Relaxed point defects in Bi3AsTe3 (P21/m)

Each is one defect in a periodic cell, named by the atoms that it adds and removes. Nearby atoms may have rearranged, and its site needn't be the most stable one. Unless it was free, the lattice is the bulk crystal's, which may come from another functional.

Sn in place of one Bi atom (As8Bi23SnTe24, charge -1), relaxed in r2SCAN+rVV10:
56
Lattice="8.8095 -8.6701 0.1616 -8.8095 -8.6701 -0.1616 0.3536 -8.6701 -12.2449" pbc="T T T"
Bi -0.902 -22.747 -10.777
Te -3.16 -20.597 -10.787
Bi -0.972 -18.392 -10.768
Te -7.405 -16.255 -10.846
Te -3.175 -16.257 -10.761
Bi -0.971 -14.12 -10.768
Te -3.164 -11.917 -10.788
Bi -0.903 -9.768 -10.777
Te 1.389 -20.573 -10.687
Te 1.374 -16.258 -10.686
Te 1.392 -11.938 -10.686
Te 5.669 -16.257 -10.646
Sn -2.836 -16.256 -7.83
Te -5.365 -14.085 -7.754
Bi -2.771 -11.941 -7.838
Bi 1.367 -20.566 -7.71
As -0.974 -18.402 -7.693
Bi 1.377 -16.257 -7.707
Bi 6.033 -16.257 -7.706
As -0.973 -14.109 -7.694
Bi 1.368 -11.946 -7.709
Bi 6.038 -11.902 -7.675
As -0.945 -9.75 -7.706
Bi 1.424 -7.585 -7.688
Te 3.421 -18.416 -7.59
Te 3.422 -14.098 -7.591
Te 3.442 -9.758 -7.592
As 7.863 -14.091 -7.544
Bi -0.634 -18.413 -4.709
Bi -0.635 -14.098 -4.709
As -7.578 -11.913 -4.741
Bi -0.613 -9.759 -4.679
Bi -0.613 -5.413 -4.679
As 1.225 -16.255 -4.586
As 1.232 -11.927 -4.58
As 1.24 -7.586 -4.58
Te -3.189 -16.257 -4.47
Bi -5.241 -14.089 -4.487
Te -3.172 -11.918 -4.504
Bi -5.244 -9.755 -4.464
Te -3.175 -7.587 -4.526
Bi 3.566 -14.087 -4.303
Te 5.64 -11.926 -4.34
Bi 3.569 -9.755 -4.326
Bi 1.143 -16.254 -1.607
Te -1.208 -14.089 -1.627
Bi 1.152 -11.923 -1.605
Te -1.21 -9.753 -1.633
Bi 1.163 -7.585 -1.607
Te -1.21 -5.415 -1.634
Bi 1.151 -3.247 -1.605
Te -5.438 -9.749 -1.515
Te 7.599 -9.747 -1.464
Te 3.374 -14.091 -1.353
Te 3.368 -9.76 -1.357
Te 3.367 -5.412 -1.357

Sn in place of one Bi atom (As8Bi23SnTe24, atomic moments summing to 0.6 μB), loosely relaxed in r2SCAN+rVV10:
56
Lattice="8.8095 -8.6701 0.1616 -8.8095 -8.6701 -0.1616 0.3536 -8.6701 -12.2449" pbc="T T T"
Te -7.456 -16.259 -10.862
Te -3.175 -20.607 -10.816
Te -3.175 -11.906 -10.817
Bi -0.943 -22.763 -10.739
Te 1.34 -20.565 -10.686
Bi -0.97 -18.418 -10.711
Te 1.343 -16.258 -10.699
Bi -0.969 -14.097 -10.712
Te 1.341 -11.95 -10.687
Bi -0.942 -9.753 -10.739
Te -3.229 -16.256 -10.644
Te 5.632 -16.258 -10.639
Bi -2.81 -11.936 -7.871
Sn -2.706 -16.256 -7.791
Te -5.353 -14.101 -7.824
As -0.931 -9.761 -7.761
As -0.952 -18.4 -7.739
Bi 1.402 -16.257 -7.675
Bi 6.009 -16.258 -7.696
As -0.952 -14.113 -7.74
Bi 6 -11.907 -7.709
Te 3.457 -9.742 -7.668
Bi 1.393 -7.586 -7.67
Bi 1.402 -20.613 -7.604
Te 3.446 -18.431 -7.6
Te 3.446 -14.085 -7.602
As 7.879 -14.084 -7.599
Bi 1.404 -11.9 -7.604
As -7.573 -11.923 -4.761
Te -3.187 -16.254 -4.675
Bi -0.604 -18.413 -4.635
As 1.251 -16.255 -4.598
Bi -0.602 -14.096 -4.636
Te -3.183 -11.927 -4.562
As 1.238 -11.915 -4.599
Bi -0.629 -9.755 -4.629
As 1.227 -7.584 -4.609
Bi -0.63 -5.415 -4.63
Bi -5.278 -14.068 -4.516
Te -3.178 -7.587 -4.55
Te 5.625 -11.914 -4.403
Bi -5.24 -9.757 -4.44
Bi 3.532 -9.772 -4.356
Bi 3.57 -14.085 -4.281
Te -1.186 -14.091 -1.672
Te -1.19 -9.744 -1.655
Te -1.193 -5.426 -1.657
Bi 1.172 -16.255 -1.566
Bi 1.162 -7.584 -1.581
Bi 1.16 -11.907 -1.523
Te -5.433 -9.762 -1.48
Te 7.619 -9.742 -1.509
Bi 1.155 -3.261 -1.524
Te 3.385 -9.743 -1.392
Te 3.387 -5.426 -1.393
Te 3.377 -14.081 -1.32

Sn in place of one Bi atom (As8Bi23SnTe24, charge +3), relaxed in HSE06:
56
Lattice="8.8095 -8.6701 0.1616 -8.8095 -8.6701 -0.1616 0.3536 -8.6701 -12.2449" pbc="T T T"
Te -2.853 -11.831 -11.025
Te -2.878 -20.638 -10.844
Te -2.932 -16.2 -10.841
Te 1.519 -20.553 -10.72
Bi -0.769 -18.437 -10.658
Te 1.68 -16.221 -10.704
Te 5.815 -16.245 -10.747
Te 1.592 -11.876 -10.717
Bi -0.811 -22.702 -10.562
Bi -0.68 -14.1 -10.645
Bi -0.829 -9.784 -10.643
Te -6.608 -15.648 -9.825
Bi -3.286 -11.854 -8.086
Te 3.537 -9.795 -7.973
Bi -3.158 -16.433 -7.901
Te -5.381 -14.14 -7.878
As -0.894 -18.383 -7.809
Te 3.453 -18.437 -7.804
Bi 5.487 -16.262 -7.83
Bi 0.882 -16.213 -7.756
As -0.913 -14.065 -7.804
As -0.962 -9.823 -7.782
Te 3.48 -14.075 -7.743
Bi 5.495 -11.915 -7.678
Bi 0.942 -20.644 -7.485
As 7.799 -14.06 -7.547
Bi 0.961 -11.951 -7.509
Sn 0.504 -7.575 -7.426
Te -3.229 -11.994 -4.82
As -7.616 -11.934 -4.819
As 1.147 -7.607 -4.794
Te -3.24 -16.275 -4.651
As 1.18 -11.947 -4.661
Te -3.198 -7.604 -4.678
Bi -0.632 -18.433 -4.474
As 1.256 -16.267 -4.475
Te 5.596 -11.897 -4.491
Bi -5.235 -9.781 -4.525
Bi -0.706 -9.841 -4.486
Bi -0.688 -5.382 -4.459
Bi -0.654 -14.115 -4.445
Bi 3.491 -9.758 -4.383
Bi -5.304 -14.151 -4.336
Bi 3.572 -14.109 -4.332
Bi 1.26 -16.274 -1.646
Te -1.105 -14.111 -1.626
Te -5.369 -9.779 -1.609
Te -1.134 -9.762 -1.635
Te -1.131 -5.415 -1.616
Te 7.719 -9.758 -1.489
Te 3.359 -9.725 -1.489
Bi 1.083 -7.618 -1.454
Te 3.42 -14.1 -1.405
Bi 1.198 -11.957 -1.421
Bi 1.199 -3.23 -1.396
Te 3.401 -5.463 -1.341

Sn in place of one Bi atom (As8Bi23SnTe24, charge +2, atomic moments summing to 0.6 μB), relaxed in HSE06:
56
Lattice="8.8095 -8.6701 0.1616 -8.8095 -8.6701 -0.1616 0.3536 -8.6701 -12.2449" pbc="T T T"
Te -2.851 -16.238 -10.865
Te -2.817 -11.874 -10.862
Te -2.879 -20.559 -10.846
Te 1.608 -20.596 -10.71
Te 5.897 -16.287 -10.7
Te 1.683 -16.248 -10.71
Te 1.656 -11.904 -10.708
Bi -0.764 -22.733 -10.561
Bi -0.691 -18.398 -10.577
Te -7.171 -16.204 -10.609
Bi -0.64 -14.093 -10.578
Bi -0.7 -9.73 -10.538
Te -5.34 -14.17 -8.411
Bi -3.33 -11.988 -7.957
Te 3.479 -9.725 -8.001
Te 3.501 -18.451 -7.936
Bi -3.298 -16.263 -7.949
Te 3.514 -14.078 -7.917
Bi 5.525 -16.271 -7.771
Bi 5.505 -11.877 -7.76
As -0.874 -18.419 -7.727
As -0.871 -14.081 -7.73
As -0.881 -9.744 -7.719
As 7.913 -14.103 -7.567
Bi 0.943 -20.595 -7.466
Bi 0.939 -16.254 -7.462
Bi 0.962 -11.92 -7.469
Sn 0.759 -7.574 -7.507
As -7.666 -11.908 -4.805
As 1.153 -7.581 -4.775
Te -3.262 -16.247 -4.687
Te -3.264 -11.925 -4.689
Te -3.244 -7.586 -4.661
As 1.151 -11.931 -4.642
As 1.154 -16.252 -4.541
Bi -5.334 -14.089 -4.485
Te 5.551 -11.909 -4.486
Bi -5.307 -9.751 -4.503
Bi -0.692 -9.765 -4.453
Bi -0.699 -5.4 -4.452
Bi -0.703 -18.408 -4.405
Bi -0.703 -14.086 -4.41
Bi 3.511 -14.083 -4.333
Bi 3.486 -9.744 -4.348
Te -1.095 -14.126 -1.574
Te -5.393 -9.752 -1.604
Te -1.118 -9.775 -1.6
Te -1.121 -5.411 -1.602
Te 3.392 -9.74 -1.451
Te 3.391 -5.436 -1.458
Te 3.418 -14.108 -1.422
Bi 1.19 -11.933 -1.382
Te 7.707 -9.727 -1.4
Bi 1.156 -7.6 -1.4
Bi 1.173 -3.241 -1.376
Bi 1.225 -16.258 -1.336

Sn in place of one Bi atom (As8Bi23SnTe24, charge +1), relaxed in HSE06:
56
Lattice="8.8095 -8.6701 0.1616 -8.8095 -8.6701 -0.1616 0.3536 -8.6701 -12.2449" pbc="T T T"
Bi -1.332 -22.484 -11.092
Te -3.311 -20.3 -10.903
Te 5.599 -16.282 -10.783
Te -3.06 -16.133 -10.847
Te -3.04 -11.874 -10.796
Te 1.284 -20.55 -10.738
Bi -0.888 -18.309 -10.644
Te 1.443 -16.225 -10.606
Bi -0.852 -14.028 -10.622
Te 1.447 -11.827 -10.631
Bi -0.946 -9.709 -10.59
Te -7.723 -15.759 -10.321
As 8.328 -14.544 -8.194
Bi 0.999 -20.751 -7.879
Bi -3.19 -16.283 -7.923
Bi 5.588 -16.33 -7.86
Bi -3.234 -11.981 -7.826
Bi 0.949 -11.958 -7.766
Bi 5.574 -11.94 -7.803
As -0.887 -18.476 -7.707
Bi 0.955 -16.305 -7.741
Te -5.292 -14.104 -7.727
As -0.906 -14.114 -7.711
As -0.918 -9.824 -7.66
Te 3.508 -18.462 -7.597
Te 3.549 -14.131 -7.615
Te 3.586 -9.815 -7.605
Sn 1.096 -7.962 -7.347
Bi -0.493 -14.065 -4.657
As -7.488 -11.929 -4.665
Te -3.106 -16.25 -4.564
As 1.323 -11.899 -4.568
Te -3.112 -7.588 -4.632
Bi -0.553 -18.454 -4.488
Te -3.127 -11.929 -4.538
Te 5.704 -11.94 -4.464
Bi -0.569 -9.77 -4.454
Bi -5.154 -9.738 -4.463
As 1.3 -16.258 -4.417
Bi -5.158 -14.094 -4.394
As 1.328 -7.629 -4.412
Bi -0.485 -5.437 -4.444
Bi 3.659 -14.109 -4.282
Bi 3.693 -9.75 -4.242
Te -1.194 -14.083 -1.79
Bi 1.221 -11.951 -1.683
Bi 1.155 -16.224 -1.57
Te -1.131 -9.762 -1.578
Te -1.102 -5.435 -1.638
Bi 1.245 -3.222 -1.615
Te -5.444 -9.699 -1.526
Bi 1.211 -7.62 -1.545
Te 3.39 -14.085 -1.362
Te 7.697 -9.766 -1.438
Te 3.396 -9.799 -1.339
Te 3.401 -5.425 -1.324

Sn in place of one Bi atom (As8Bi23SnTe24, charge -1), relaxed in HSE06:
56
Lattice="8.8095 -8.6701 0.1616 -8.8095 -8.6701 -0.1616 0.3536 -8.6701 -12.2449" pbc="T T T"
Te -3.026 -20.599 -10.874
Te -3.052 -16.254 -10.884
Te -3.025 -11.909 -10.877
Te -7.305 -16.254 -10.8
Te 5.787 -16.254 -10.711
Bi -0.847 -14.091 -10.652
Bi -0.808 -22.773 -10.626
Te 1.483 -20.573 -10.634
Bi -0.845 -18.417 -10.649
Te 1.463 -16.253 -10.635
Te 1.483 -11.933 -10.634
Bi -0.806 -9.733 -10.626
Bi -3.295 -16.253 -7.966
Bi -3.241 -11.897 -7.962
Bi 5.557 -16.254 -7.799
Te -5.317 -14.083 -7.81
Bi 5.568 -11.939 -7.796
Bi 0.898 -20.606 -7.733
As -0.932 -18.415 -7.72
Bi 0.923 -16.253 -7.725
As -0.932 -14.092 -7.719
Bi 0.898 -11.904 -7.732
Te 3.492 -9.754 -7.653
As -0.915 -9.743 -7.714
Sn 0.954 -7.581 -7.721
Te 3.509 -18.414 -7.643
Te 3.508 -14.094 -7.638
As 7.896 -14.094 -7.549
As -7.542 -11.917 -4.696
Te -3.162 -16.251 -4.614
Te -3.157 -11.911 -4.602
Te -3.158 -7.582 -4.595
Bi -0.577 -18.409 -4.508
As 1.263 -16.254 -4.532
Bi -5.198 -14.071 -4.49
Bi -0.576 -14.098 -4.51
As 1.27 -11.92 -4.534
Bi -5.209 -9.75 -4.453
Bi -0.567 -9.733 -4.529
As 1.286 -7.584 -4.547
Bi -0.567 -5.433 -4.534
Te 5.651 -11.925 -4.439
Bi 3.598 -14.087 -4.291
Bi 3.612 -9.763 -4.328
Te -1.13 -14.085 -1.611
Bi 1.182 -11.913 -1.588
Te -1.127 -9.751 -1.631
Bi 1.207 -7.582 -1.616
Te -1.128 -5.42 -1.63
Bi 1.181 -3.256 -1.589
Bi 1.179 -16.254 -1.529
Te -5.431 -9.756 -1.536
Te 7.679 -9.753 -1.453
Te 3.38 -14.083 -1.373
Te 3.385 -9.756 -1.4
Te 3.387 -5.411 -1.4

Se in place of one As atom (As7Bi24SeTe24, charge -1), relaxed in r2SCAN+rVV10:
56
Lattice="8.8095 -8.6701 0.1616 -8.8095 -8.6701 -0.1616 0.3536 -8.6701 -12.2449" pbc="T T T"
Te -3.029 -16.258 -10.87
Te -3.022 -20.587 -10.848
Te -7.223 -16.258 -10.815
Te -3.02 -11.93 -10.846
Bi -0.813 -22.743 -10.655
Bi -0.809 -18.415 -10.651
Te 1.558 -16.262 -10.66
Te 5.801 -16.259 -10.695
Bi -0.807 -14.106 -10.651
Bi -0.812 -9.775 -10.654
Te 1.543 -20.584 -10.637
Te 1.541 -11.937 -10.633
Bi -3.224 -16.257 -7.889
Bi -3.195 -11.918 -7.859
Te -5.297 -14.075 -7.818
As -0.907 -18.403 -7.681
Te 3.548 -18.406 -7.713
Bi 5.65 -16.257 -7.719
As -0.906 -14.118 -7.679
Te 3.546 -14.111 -7.719
Bi 5.61 -11.928 -7.7
As -0.88 -9.769 -7.674
Te 3.511 -9.771 -7.657
Bi 0.947 -7.586 -7.693
Bi 0.965 -20.572 -7.639
Bi 0.965 -11.945 -7.636
Bi 0.957 -16.26 -7.537
As 7.928 -14.076 -7.512
As -7.554 -11.877 -4.721
Te -3.251 -16.256 -4.601
As 1.24 -16.257 -4.58
As 1.253 -11.964 -4.561
Te -3.183 -11.915 -4.574
Bi -0.7 -9.877 -4.59
Te -3.109 -7.583 -4.584
Se 1.173 -7.579 -4.611
Bi -0.701 -5.289 -4.589
Bi -0.656 -18.398 -4.545
Bi -5.353 -14.074 -4.527
Bi -0.657 -14.116 -4.546
Bi -5.268 -9.723 -4.539
Bi 3.539 -14.119 -4.381
Te 5.62 -11.923 -4.418
Bi 3.45 -9.767 -4.37
Te -1.178 -14.094 -1.598
Te -1.125 -9.758 -1.607
Te -5.403 -9.722 -1.57
Te -1.125 -5.413 -1.608
Bi 1.141 -16.256 -1.493
Bi 1.204 -11.92 -1.534
Bi 1.205 -3.247 -1.531
Te 3.404 -14.118 -1.409
Te 3.415 -9.771 -1.386
Te 7.631 -9.744 -1.436
Bi 1.192 -7.585 -1.424
Te 3.421 -5.395 -1.382

Se in place of one As atom (As15Bi48SeTe48, charge +1), relaxed in r2SCAN+rVV10:
112
Lattice="-8.4559 8.6701 -12.4065 -8.4559 -8.6701 -12.4065 -9.1631 8.6701 12.0833" pbc="T T T"
Bi -16.275 1.09 -20.312
Te -20.44 5.387 -17.16
Se -16.118 1.065 -17.086
Bi -18.003 3.345 -17.076
As -16.06 5.416 -17.103
Te -11.662 -3.253 -16.955
Te -11.662 1.075 -16.965
Te -11.662 5.409 -16.96
Bi -13.748 -1.105 -16.875
Bi -13.748 3.278 -16.874
Te -18.473 3.229 -14.156
Bi -16.16 5.422 -14.118
Te -22.736 7.581 -14.096
Te -9.654 -5.447 -14.01
Te -9.66 -1.108 -14.011
Bi -16.152 1.078 -13.996
Te -9.66 3.247 -14.011
Te -13.929 -1.105 -13.933
Te -13.925 3.258 -13.931
Te -13.945 7.59 -13.933
Te -20.587 5.425 -11.191
Te -11.775 -3.244 -11.052
Te -11.775 5.427 -11.053
Te -24.833 9.769 -11.13
Te -16.008 1.106 -10.958
Te -11.776 1.089 -11.034
Te -16.037 5.438 -10.964
Bi -18.358 7.595 -10.982
Te -16.044 9.767 -10.97
Bi -18.353 3.271 -10.947
Bi -9.562 -5.388 -10.802
Bi -9.54 -1.07 -10.821
Bi -9.541 3.252 -10.823
Bi -9.561 7.573 -10.803
Bi -20.792 9.746 -8.251
Bi -20.799 5.423 -8.25
Te -22.884 7.593 -8.177
Bi -11.987 -3.254 -8.106
Bi -11.982 1.079 -8.09
Bi -11.986 5.41 -8.107
Bi -11.986 9.747 -8.092
Te -14.074 -1.075 -8
As -18.48 3.26 -8.026
Te -14.074 3.252 -8.011
Bi -16.616 5.424 -8.001
As -18.478 7.597 -8.036
Te -14.077 7.591 -8.021
Bi -16.619 9.76 -8.007
As -9.674 -5.401 -7.878
As -9.67 -1.07 -7.879
Bi -16.628 1.087 -7.938
As -9.67 3.265 -7.878
As -9.675 7.598 -7.875
Bi -7.808 -3.239 -7.844
Bi -7.806 1.089 -7.847
Bi -7.808 5.417 -7.845
As -16.381 1.064 -4.868
As -16.402 5.399 -4.86
Bi -18.281 7.58 -4.869
As -16.412 9.738 -4.865
Bi -18.279 11.912 -4.87
As -16.4 14.077 -4.86
Bi -18.266 3.266 -4.837
Te -11.988 5.436 -4.757
Bi -9.464 -1.077 -4.698
Te -12.004 1.078 -4.721
As -7.592 1.069 -4.697
Bi -9.465 3.228 -4.699
As -7.604 5.39 -4.698
Bi -9.547 7.47 -4.672
Bi -14.11 7.608 -4.651
Te -12.002 9.747 -4.732
Bi -14.107 11.907 -4.653
Bi -14.117 -1.057 -4.623
Te -3.177 1.08 -4.562
Bi -14.121 3.231 -4.63
Bi -5.293 -1.055 -4.475
Bi -5.292 3.232 -4.478
Bi -16.521 1.075 -1.871
Bi -16.503 5.424 -1.878
Bi -16.518 9.746 -1.889
Bi -16.502 14.066 -1.88
Te -10.036 -1.109 -1.765
Te -10.036 3.249 -1.762
Te -10.016 7.593 -1.752
Bi -7.724 1.076 -1.72
Te -14.28 3.238 -1.696
Bi -7.706 5.4 -1.715
Te -14.281 7.582 -1.7
Te -14.28 11.909 -1.702
Te -1.202 -1.086 -1.605
Te -5.492 3.236 -1.531
Te -12.128 1.095 1.21
Te -12.125 5.435 1.214
Te -12.111 9.762 1.212
Te -16.389 5.433 1.275
Te -16.392 9.766 1.275
Te -16.392 14.098 1.275
Te -3.312 1.091 1.37
Bi -9.9 3.259 1.424
Te -7.577 5.432 1.442
Bi -9.895 7.587 1.457
Te -14.429 3.253 4.236
Bi -12.343 5.401 4.156
Te -14.428 7.59 4.243
Bi -12.334 9.747 4.156
Te -14.428 11.927 4.243
As -10.021 3.271 4.374
Te -5.622 3.257 4.385
Bi -8.159 5.423 4.402
As -10.027 7.605 4.377
Bi -9.809 7.553 7.57

Se in place of one As atom (As15Bi48SeTe48, atomic moments summing to 0.7 μB), relaxed in r2SCAN+rVV10:
112
Lattice="-8.4559 8.6701 -12.4065 -8.4559 -8.6701 -12.4065 -9.1631 8.6701 12.0833" pbc="T T T"
Bi -16.305 1.093 -20.267
Te -20.473 5.383 -17.221
Se -16.137 1.06 -17.14
Te -11.69 -3.26 -17.018
Te -11.697 1.072 -17.017
Bi -18.036 3.332 -17.041
Te -11.692 5.408 -17.031
Bi -13.784 -1.119 -16.905
Bi -13.787 3.279 -16.904
Te -18.441 3.234 -14.16
Te -22.716 7.584 -14.122
Te -9.636 -5.434 -14.001
Te -13.888 -1.104 -13.951
Te -9.634 -1.098 -14.006
Bi -16.102 1.072 -13.993
Te -9.634 3.231 -14.001
Bi -16.114 5.408 -13.995
Te -13.892 7.578 -13.968
Te -13.888 3.247 -13.95
Te -20.57 5.433 -11.225
Te -11.746 -3.227 -11.087
Te -11.742 1.101 -11.064
Te -11.741 5.432 -11.09
Te -16.01 1.107 -10.983
Te -16.011 5.443 -11
Bi -18.329 3.278 -10.929
Bi -18.329 7.609 -10.933
Bi -9.528 -5.374 -10.772
Bi -9.496 -1.057 -10.772
Bi -9.495 3.262 -10.771
Bi -9.522 7.582 -10.777
Bi -20.839 5.409 -8.291
Bi -20.844 9.749 -8.27
Bi -12.037 -3.258 -8.153
Bi -12.032 5.42 -8.155
Te -22.925 7.587 -8.23
Te -14.117 -1.077 -8.084
Bi -12.032 1.079 -8.13
As -18.507 3.27 -8.056
Te -14.115 3.262 -8.093
As -18.51 7.602 -8.064
Te -14.117 7.599 -8.111
Bi -12.034 9.749 -8.126
As -9.7 -5.397 -7.896
As -9.701 -1.066 -7.907
Bi -16.669 1.086 -7.876
As -9.702 3.269 -7.907
Bi -16.662 5.422 -7.859
As -9.695 7.603 -7.901
Bi -16.667 9.755 -7.859
Bi -7.851 -3.247 -7.698
Bi -7.856 1.087 -7.705
Bi -7.852 5.418 -7.696
As -16.422 1.061 -4.889
As -16.445 5.397 -4.925
As -16.45 9.735 -4.931
As -7.643 -3.259 -4.76
Te -12.042 1.077 -4.789
As -7.632 1.065 -4.772
Bi -18.305 3.244 -4.79
Te -12.019 5.432 -4.821
As -7.641 5.39 -4.759
Bi -18.324 7.578 -4.795
Te -12.036 9.743 -4.791
Bi -18.325 11.904 -4.791
Bi -14.158 -1.069 -4.652
Bi -14.16 3.245 -4.67
Bi -14.155 7.6 -4.671
Bi -14.155 11.907 -4.682
Bi -9.509 -1.08 -4.63
Te -3.21 1.073 -4.613
Bi -9.509 3.222 -4.628
Bi -9.574 7.482 -4.635
Bi -5.34 -1.066 -4.504
Bi -5.337 3.231 -4.503
Te -9.991 -1.102 -1.761
Bi -16.495 1.071 -1.817
Te -9.988 3.237 -1.76
Bi -16.472 5.413 -1.757
Te -9.983 7.565 -1.756
Bi -16.473 9.743 -1.763
Bi -16.471 14.072 -1.757
Te -14.259 3.23 -1.734
Te -14.244 7.573 -1.729
Te -14.241 11.906 -1.739
Te -1.18 -1.104 -1.602
Bi -7.669 1.074 -1.596
Te -5.437 3.233 -1.558
Bi -7.656 5.41 -1.588
Te -12.117 1.101 1.197
Te -16.351 5.445 1.239
Te -12.113 5.438 1.175
Te -16.341 9.777 1.237
Te -12.105 9.771 1.189
Te -16.349 14.112 1.239
Te -16.361 1.112 1.264
Te -3.281 1.101 1.34
Te -7.562 1.107 1.401
Te -7.557 5.437 1.406
Bi -9.874 3.264 1.473
Bi -9.872 7.594 1.476
Bi -12.383 5.421 4.108
Bi -12.383 9.748 4.125
Te -14.467 3.268 4.184
Te -14.471 7.598 4.154
Te -14.468 11.927 4.158
As -10.056 3.266 4.341
Te -5.662 3.255 4.286
As -10.054 7.598 4.348
Bi -8.209 5.417 4.549
As -7.989 5.4 7.481
Bi -9.85 7.563 7.61

Se in place of one As atom (As7Bi24SeTe24, charge +1), relaxed in HSE06:
56
Lattice="8.8095 -8.6701 0.1616 -8.8095 -8.6701 -0.1616 0.3536 -8.6701 -12.2449" pbc="T T T"
Te -3.025 -20.582 -10.901
Te -3.023 -16.255 -10.875
Te -3.026 -11.925 -10.902
Te -7.311 -16.255 -10.811
Bi -0.842 -22.745 -10.65
Te 5.782 -16.255 -10.727
Te 1.491 -20.593 -10.638
Bi -0.831 -18.422 -10.631
Te 1.53 -16.255 -10.649
Bi -0.832 -14.088 -10.635
Te 1.491 -11.916 -10.639
Bi -0.841 -9.764 -10.649
Bi -3.271 -16.257 -7.964
Bi -3.278 -11.912 -7.996
Bi 5.544 -16.256 -7.821
Te -5.305 -14.088 -7.79
Bi 5.531 -11.931 -7.834
Bi 0.929 -7.585 -7.811
Bi 0.938 -20.591 -7.75
As -0.919 -18.419 -7.722
Te 3.5 -18.418 -7.66
Bi 0.899 -16.256 -7.713
As -0.919 -14.094 -7.722
Te 3.5 -14.094 -7.654
Bi 0.937 -11.923 -7.75
As -0.915 -9.757 -7.728
As 7.895 -14.085 -7.565
Te 3.504 -9.758 -7.63
As -7.536 -11.933 -4.695
Te -3.157 -16.257 -4.605
As 1.267 -16.257 -4.56
Te -3.139 -11.891 -4.628
Te -3.144 -7.588 -4.616
Bi -0.594 -18.424 -4.504
Bi -0.594 -14.087 -4.508
Te 5.671 -11.952 -4.468
As 1.275 -11.914 -4.533
Bi -0.635 -9.832 -4.49
Bi -5.212 -9.719 -4.466
Se 1.217 -7.588 -4.488
Bi -0.637 -5.339 -4.494
Bi -5.179 -14.056 -4.433
Bi 3.598 -14.122 -4.301
Bi 3.63 -9.784 -4.273
Bi 1.169 -16.259 -1.622
Te -1.126 -14.084 -1.633
Bi 1.205 -11.932 -1.59
Te -5.432 -9.744 -1.554
Te -1.116 -9.746 -1.619
Te -1.114 -5.434 -1.621
Bi 1.203 -3.245 -1.591
Te 7.68 -9.765 -1.471
Bi 1.181 -7.588 -1.453
Te 3.38 -14.107 -1.39
Te 3.392 -9.761 -1.366
Te 3.393 -5.415 -1.363

Se in place of one As atom (As7Bi24SeTe24, atomic moments summing to 0.7 μB), relaxed in HSE06:
56
Lattice="8.8095 -8.6701 0.1616 -8.8095 -8.6701 -0.1616 0.3536 -8.6701 -12.2449" pbc="T T T"
Te -3.015 -20.584 -10.868
Te -3.018 -16.258 -10.861
Te -3.017 -11.929 -10.868
Te -7.305 -16.257 -10.817
Bi -0.832 -22.746 -10.655
Te 1.529 -16.259 -10.662
Te 5.799 -16.257 -10.704
Bi -0.831 -9.769 -10.653
Te 1.495 -20.588 -10.638
Bi -0.825 -18.42 -10.646
Bi -0.825 -14.095 -10.648
Te 1.496 -11.928 -10.638
Bi -3.26 -16.256 -7.936
Bi -3.247 -11.911 -7.943
Bi 5.587 -16.255 -7.785
Te -5.291 -14.077 -7.798
Bi 5.563 -11.933 -7.781
Bi 0.948 -7.587 -7.777
Bi 0.951 -20.585 -7.73
As -0.907 -18.411 -7.716
Te 3.532 -18.412 -7.68
Bi 0.921 -16.257 -7.687
As -0.907 -14.104 -7.716
Te 3.529 -14.101 -7.676
Bi 0.95 -11.929 -7.729
As -0.889 -9.76 -7.713
As 7.921 -14.085 -7.552
Te 3.519 -9.769 -7.638
As -7.546 -11.89 -4.703
Te -3.228 -16.256 -4.602
As 1.253 -16.256 -4.566
Te -3.163 -11.901 -4.613
Te -3.12 -7.585 -4.611
Bi -0.621 -18.405 -4.514
Bi -5.271 -14.073 -4.47
Bi -0.623 -14.109 -4.515
As 1.262 -11.952 -4.541
Te 5.647 -11.94 -4.45
Bi -0.654 -9.873 -4.532
Bi -5.211 -9.721 -4.491
Se 1.193 -7.586 -4.526
Bi -0.653 -5.3 -4.535
Bi 3.598 -14.121 -4.328
Bi 3.537 -9.77 -4.31
Bi 1.155 -16.256 -1.604
Te -1.142 -14.091 -1.617
Bi 1.204 -11.929 -1.593
Te -1.104 -9.754 -1.618
Te -5.43 -9.729 -1.573
Te -1.102 -5.418 -1.621
Bi 1.205 -3.243 -1.593
Te 7.668 -9.752 -1.456
Bi 1.186 -7.587 -1.479
Te 3.383 -14.112 -1.411
Te 3.392 -9.771 -1.382
Te 3.391 -5.403 -1.379

Se in place of one As atom (As7Bi24SeTe24, charge -1), relaxed in HSE06:
56
Lattice="8.8095 -8.6701 0.1616 -8.8095 -8.6701 -0.1616 0.3536 -8.6701 -12.2449" pbc="T T T"
Te -2.921 -20.587 -10.862
Te -2.944 -16.258 -10.856
Te -2.925 -11.918 -10.863
Te -7.157 -16.259 -10.848
Te 1.616 -20.568 -10.686
Te 1.61 -16.256 -10.731
Te 5.916 -16.253 -10.69
Te 1.618 -11.945 -10.69
Bi -0.731 -22.726 -10.569
Bi -0.736 -18.406 -10.592
Bi -0.735 -14.102 -10.595
Bi -0.73 -9.788 -10.569
Bi -3.31 -16.256 -7.924
Te -5.308 -14.063 -7.903
Bi -3.257 -11.908 -7.927
Te 3.557 -18.405 -7.79
Bi 5.601 -16.255 -7.767
Te 3.558 -14.106 -7.791
Bi 5.554 -11.932 -7.764
As -0.89 -18.389 -7.74
As -0.894 -14.123 -7.742
As -0.861 -9.78 -7.706
Te 3.5 -9.778 -7.745
Bi 0.911 -7.587 -7.628
Bi 0.936 -20.54 -7.499
Bi 0.934 -16.256 -7.499
As 7.949 -14.062 -7.547
Bi 0.935 -11.975 -7.503
As -7.639 -11.837 -4.804
As 1.179 -16.256 -4.651
Se 1.071 -7.589 -4.721
Te -3.373 -16.254 -4.64
As 1.172 -12.004 -4.642
Te -3.255 -11.934 -4.644
Te -3.156 -7.585 -4.623
Bi -5.412 -14.058 -4.523
Te 5.557 -11.91 -4.479
Bi -0.718 -9.913 -4.495
Bi -5.25 -9.717 -4.488
Bi -0.716 -5.261 -4.499
Bi -0.695 -18.363 -4.445
Bi -0.693 -14.149 -4.445
Bi 3.401 -9.784 -4.361
Bi 3.562 -14.126 -4.327
Te -1.14 -14.104 -1.591
Te -1.089 -9.778 -1.619
Te -5.412 -9.731 -1.573
Te -1.089 -5.406 -1.622
Bi 1.148 -16.257 -1.384
Te 3.403 -14.119 -1.415
Bi 1.207 -11.915 -1.382
Te 3.404 -9.775 -1.413
Te 7.672 -9.742 -1.428
Bi 1.207 -7.589 -1.408
Te 3.403 -5.401 -1.417
Bi 1.202 -3.265 -1.385
